Relaxed crystal structures

ThN (P4/nmm), relaxed in r2SCAN:
{"group": "P4/nmm", "origin": 2, "cell": {"a": 4.16, "c": 5.849}, "sites": [["Th", "2c", 0.25, 0.25, 0.1874], ["N", "2a", 0.75, 0.25, 0]]}

NdBN (Cmcm), relaxed in r2SCAN:
{"group": "Cmcm", "cell": {"a": 3.762, "b": 12.354, "c": 3.464}, "sites": [["Nd", "4c", 0, 0.1413, 0.25], ["B", "4c", 0, 0.4617, 0.25], ["N", "4c", 0, 0.3433, 0.25]]}

SrCuN (Pnma), relaxed in r2SCAN:
{"group": "Pnma", "cell": {"a": 9.035, "b": 13.188, "c": 5.362}, "sites": [["Sr", "4c", 0.0199, 0.25, 0.0032], ["Sr", "8d", 0.1613, 0.5863, 0.5169], ["Cu", "4a", 0, 0, 0], ["Cu", "8d", 0.176, 0.1572, 0.5166], ["N", "4c", 0.2557, 0.25, 0.2878], ["N", "8d", 0.0868, 0.0803, 0.7611]]}
